Relaxed structures: Pm-3m FeNi3(111) on P63/mmc Nb2AlC(0001)

3 cells of FeNi3(111) on 7 of Nb2AlC(0001), with [11-2] along [5-4-10]; the film is strained by −4.6% and −4.6% in the plane and +5.0% along its normal. The learned potential PET-MAD placed the film on the substrate, for up to three pairs of terminations. DFT then relaxed up to 6 Å on each side of the interface, with the rest of the substrate held and the rest of the film rigid, and the same atoms of each slab alone.

The interface (14 Al, 14 C, 18 Fe, 28 Nb and 54 Ni atoms), relaxed in r2SCAN+rVV10:
128
Lattice="-1.5483 8.0452 0 -6.1932 -5.3635 0 0 0 38.4" pbc="T T F"
Al -6.189 -3.578 6.913
Al -4.64 -0.896 6.913
Al -1.544 -0.896 6.913
Al -6.189 1.786 6.913
Al -3.092 1.786 6.913
Al -4.64 4.467 6.913
Al -1.544 4.467 6.913
Nb -6.194 -1.79 9.129
Nb -3.098 -1.79 9.129
Nb -4.646 0.892 9.129
Nb -1.55 0.892 9.129
Nb -6.194 3.574 9.129
Nb -3.098 3.574 9.129
Nb -1.549 6.255 9.129
C -4.646 -2.682 10.365
C -6.194 0 10.365
C -3.097 0 10.365
C -0.001 0 10.365
C -4.646 2.682 10.365
C -1.549 2.682 10.365
C -3.097 5.364 10.365
Nb -6.193 -3.576 11.618
Nb -4.645 -0.894 11.618
Nb -1.548 -0.894 11.618
Nb -6.193 1.788 11.618
Nb -3.097 1.788 11.618
Nb -4.645 4.47 11.618
Nb -1.548 4.47 11.618
Al -6.193 -1.788 13.848
Al -3.097 -1.788 13.848
Al -4.645 0.894 13.848
Al -1.548 0.894 13.848
Al -6.193 3.576 13.848
Al -3.097 3.576 13.848
Al -1.548 6.257 13.848
Nb -6.189 -3.582 16.114
Nb -4.642 -0.902 16.1
Nb -1.541 -0.886 16.098
Nb -6.194 1.786 16.102
Nb -3.093 1.784 16.096
Nb -4.654 4.463 16.096
Nb -1.54 4.458 16.091
C -6.188 -0.004 17.339
C -3.093 0.002 17.341
C -4.65 2.676 17.343
C -3.094 5.36 17.319
C -4.65 -2.691 17.369
C -0.003 0.005 17.377
C -1.537 2.678 17.367
Nb -6.19 -1.761 18.605
Nb -3.077 -1.789 18.565
Nb -4.644 0.893 18.592
Nb -1.577 0.89 18.619
Nb -6.173 3.559 18.62
Nb -3.108 3.59 18.555
Nb -1.561 6.233 18.565
Ni -1.767 -1.379 20.789
Ni -5.728 -0.064 20.797
Ni -3.343 0.361 20.807
Ni -4.91 2.219 20.808
Ni -4.191 4.447 20.776
Ni -1.823 4.804 20.771
Fe -4.196 -1.822 20.91
Fe -7.19 1.761 20.927
Fe -2.597 2.57 20.906
Ni -4.929 -4.053 21.043
Ni -6.493 -2.325 21.005
Ni -1.017 0.817 21.036
Fe -4.659 0.835 22.884
Fe -3.109 5.305 22.857
Ni -3.871 -3.175 23.028
Ni -5.435 -1.394 23.013
Ni -3.1 -0.951 22.956
Ni -0.783 -0.521 23.037
Ni -6.984 0.378 22.961
Ni -2.341 1.278 23.015
Ni -6.198 2.622 23.031
Ni -3.889 3.079 22.961
Ni -1.575 3.522 23.016
Fe -6.207 -3.633 23.061
Ni -2.835 -2.292 25.05
Ni -4.388 -0.504 25.045
Ni -3.627 1.728 25.047
Ni -2.852 3.965 25.049
Ni -5.939 -4.985 25.089
Ni -5.162 -2.738 25.086
Fe -6.717 -0.957 25.066
Fe -2.072 -0.063 25.068
Ni -5.939 1.27 25.05
Ni -1.303 2.175 25.085
Fe -5.164 3.515 25.07
Ni -2.07 6.185 25.051
Ni -4.899 -4.09 27.136
Ni -6.447 -2.302 27.136
Fe -4.125 -1.855 27.136
Ni -1.803 -1.408 27.136
Ni -5.673 -0.067 27.136
Ni -3.351 0.38 27.136
Ni -1.028 0.827 27.136
Fe -7.222 1.721 27.136
Ni -4.899 2.168 27.136
Fe -2.577 2.615 27.136
Ni -4.125 4.402 27.136
Ni -1.803 4.849 27.136
Fe -6.189 -3.643 29.261
Ni -3.867 -3.196 29.261
Ni -5.415 -1.408 29.261
Ni -3.093 -0.961 29.261
Ni -0.77 -0.514 29.261
Ni -6.964 0.38 29.261
Fe -4.641 0.827 29.261
Ni -2.319 1.274 29.261
Ni -6.189 2.615 29.261
Ni -3.867 3.062 29.261
Ni -1.545 3.509 29.261
Fe -3.093 5.296 29.261
Ni -5.931 -4.984 31.386
Ni -5.157 -2.749 31.386
Ni -2.835 -2.302 31.386
Fe -6.706 -0.961 31.386
Ni -4.383 -0.514 31.386
Fe -2.061 -0.067 31.386
Ni -5.931 1.274 31.386
Ni -3.609 1.721 31.386
Ni -1.286 2.168 31.386
Fe -5.157 3.509 31.386
Ni -2.835 3.955 31.386
Ni -2.061 6.19 31.386

The strained slab of Pm-3m FeNi3(111) alone (18 Fe and 54 Ni atoms), relaxed in r2SCAN+rVV10:
72
Lattice="-1.5483 8.0452 0 -6.1932 -5.3635 0 0 0 24" pbc="T T F"
Fe -4.143 -1.847 6.815
Fe -7.24 1.728 6.815
Fe -2.595 2.622 6.815
Ni -4.923 -4.08 6.865
Ni -6.464 -2.301 6.858
Ni -1.819 -1.407 6.858
Ni -5.686 -0.056 6.858
Ni -3.374 0.389 6.865
Ni -1.041 0.838 6.858
Ni -4.916 2.169 6.858
Ni -4.138 4.414 6.858
Ni -1.826 4.859 6.865
Fe -6.216 -3.633 8.87
Ni -3.893 -3.184 8.913
Ni -5.437 -1.399 8.91
Ni -3.119 -0.953 8.913
Ni -0.792 -0.505 8.91
Ni -6.989 0.392 8.913
Fe -4.667 0.837 8.87
Ni -2.344 1.286 8.913
Ni -6.216 2.623 8.913
Ni -3.889 3.07 8.91
Ni -1.571 3.517 8.913
Fe -3.119 5.306 8.87
Ni -5.947 -4.976 10.987
Ni -5.173 -2.743 10.987
Ni -2.848 -2.296 10.983
Fe -6.72 -0.955 10.985
Ni -4.398 -0.506 10.987
Fe -2.075 -0.061 10.985
Ni -5.944 1.28 10.983
Ni -3.625 1.726 10.987
Ni -1.3 2.173 10.983
Fe -5.172 3.515 10.985
Ni -2.85 3.963 10.987
Ni -2.077 6.196 10.987
Ni -4.913 -4.084 13.062
Ni -6.462 -2.296 13.062
Fe -4.139 -1.849 13.062
Ni -1.817 -1.402 13.062
Ni -5.687 -0.061 13.062
Ni -3.365 0.386 13.062
Ni -1.043 0.833 13.062
Fe -7.236 1.727 13.062
Ni -4.913 2.174 13.062
Fe -2.591 2.621 13.062
Ni -4.139 4.409 13.062
Ni -1.817 4.856 13.062
Fe -6.204 -3.637 15.187
Ni -3.881 -3.19 15.187
Ni -5.429 -1.402 15.187
Ni -3.107 -0.955 15.187
Ni -0.784 -0.508 15.187
Ni -6.978 0.386 15.187
Fe -4.655 0.833 15.187
Ni -2.333 1.28 15.187
Ni -6.204 2.621 15.187
Ni -3.881 3.068 15.187
Ni -1.559 3.515 15.187
Fe -3.107 5.303 15.187
Ni -5.945 -4.977 17.312
Ni -5.171 -2.743 17.312
Ni -2.849 -2.296 17.312
Fe -6.72 -0.955 17.312
Ni -4.397 -0.508 17.312
Fe -2.075 -0.061 17.312
Ni -5.945 1.28 17.312
Ni -3.623 1.727 17.312
Ni -1.301 2.174 17.312
Fe -5.171 3.515 17.312
Ni -2.849 3.962 17.312
Ni -2.075 6.196 17.312

The interface (14 Al, 14 C, 18 Fe, 28 Nb and 54 Ni atoms), relaxed in r2SCAN+rVV10:
128
Lattice="-1.5483 8.0452 0 -6.1932 -5.3635 0 0 0 38.4" pbc="T T F"
Nb -6.191 -3.577 7.024
Nb -4.642 -0.895 7.024
Nb -1.546 -0.895 7.024
Nb -6.191 1.786 7.024
Nb -3.094 1.786 7.024
Nb -4.642 4.468 7.024
Nb -1.546 4.468 7.024
C -4.642 -2.684 8.194
C -6.19 -0.003 8.194
C -3.094 -0.003 8.194
C -7.739 2.679 8.194
C -4.642 2.679 8.194
C -1.546 2.679 8.194
C -3.094 5.361 8.194
Nb -6.189 -1.789 9.446
Nb -3.092 -1.789 9.446
Nb -4.641 0.893 9.446
Nb -1.544 0.893 9.446
Nb -6.189 3.575 9.446
Nb -3.092 3.575 9.446
Nb -1.544 6.256 9.446
Al -6.193 -3.576 11.682
Al -4.645 -0.894 11.682
Al -1.548 -0.894 11.682
Al -6.193 1.788 11.682
Al -3.097 1.788 11.682
Al -4.645 4.47 11.682
Al -1.548 4.47 11.682
Nb -6.182 -1.777 13.93
Nb -3.098 -1.779 13.931
Nb -4.642 0.905 13.921
Nb -1.542 0.906 13.919
Nb -6.191 3.597 13.931
Nb -3.094 3.59 13.919
Nb -1.543 6.27 13.92
C -4.645 -2.681 15.2
C -6.186 -0.002 15.173
C -3.101 -0.005 15.168
C -0.001 0.008 15.172
C -4.646 2.688 15.166
C -1.54 2.68 15.166
C -3.1 5.359 15.171
Nb -6.2 -3.586 16.435
Nb -4.645 -0.9 16.441
Nb -1.551 -0.907 16.395
Nb -6.196 1.779 16.395
Nb -3.097 1.777 16.383
Nb -4.647 4.454 16.432
Nb -1.547 4.458 16.393
Al -1.653 0.871 18.629
Al -4.607 1.02 18.631
Al -3.032 3.496 18.628
Al -1.537 6.271 18.631
Al -2.947 -1.801 18.707
Al -6.285 -1.653 18.718
Al -6.262 3.466 18.705
Ni -2.841 0.498 20.732
Ni -6.658 1.823 20.666
Ni -4.347 2.292 20.722
Ni -2.03 2.704 20.72
Ni -1.287 4.939 20.684
Ni -2.827 6.78 20.661
Fe -5.148 -0.012 20.8
Fe -0.443 0.959 20.793
Fe -3.628 4.547 20.795
Ni -5.897 -2.21 20.947
Ni -3.61 -1.741 20.943
Ni -5.897 4.087 20.932
Fe -2.534 -0.84 22.846
Fe -5.644 2.704 22.838
Fe -1.019 3.625 22.849
Ni -2.553 5.414 22.839
Ni -1.767 7.637 22.832
Ni -6.428 0.483 22.855
Ni -4.096 0.932 22.858
Ni -1.774 1.388 22.854
Ni -3.328 3.171 22.853
Ni -5.647 -3.541 22.958
Ni -4.875 -1.296 22.966
Ni -4.866 4.959 22.959
Ni -1.502 0.042 24.934
Ni -5.379 1.376 24.937
Fe -3.056 1.828 24.942
Ni -2.287 4.067 24.936
Fe -1.508 6.298 24.936
Fe -4.604 -2.643 24.992
Ni -6.16 -0.851 24.966
Ni -3.824 -0.402 24.961
Ni -0.74 2.277 24.96
Ni -6.926 3.159 24.959
Ni -4.604 3.608 24.957
Ni -3.823 5.856 24.96
Ni -5.884 -2.199 27.024
Ni -3.561 -1.752 27.024
Fe -5.11 0.036 27.024
Ni -2.787 0.483 27.024
Fe -0.465 0.93 27.024
Ni -6.658 1.824 27.024
Ni -4.335 2.271 27.024
Ni -2.013 2.718 27.024
Ni -5.884 4.059 27.024
Fe -3.561 4.506 27.024
Ni -1.239 4.953 27.024
Ni -2.787 6.741 27.024
Ni -5.626 -3.539 29.149
Ni -4.851 -1.305 29.149
Fe -2.529 -0.858 29.149
Ni -6.4 0.483 29.149
Ni -4.077 0.93 29.149
Ni -1.755 1.377 29.149
Fe -5.626 2.718 29.149
Ni -3.303 3.165 29.149
Fe -0.981 3.612 29.149
Ni -4.851 4.953 29.149
Ni -2.529 5.4 29.149
Ni -1.755 7.634 29.149
Fe -4.593 -2.646 31.274
Ni -6.142 -0.858 31.274
Ni -3.819 -0.411 31.274
Ni -1.497 0.036 31.274
Ni -5.368 1.377 31.274
Fe -3.045 1.824 31.274
Ni -0.723 2.271 31.274
Ni -6.916 3.165 31.274
Ni -4.593 3.612 31.274
Ni -2.271 4.059 31.274
Ni -3.819 5.847 31.274
Fe -1.497 6.294 31.274
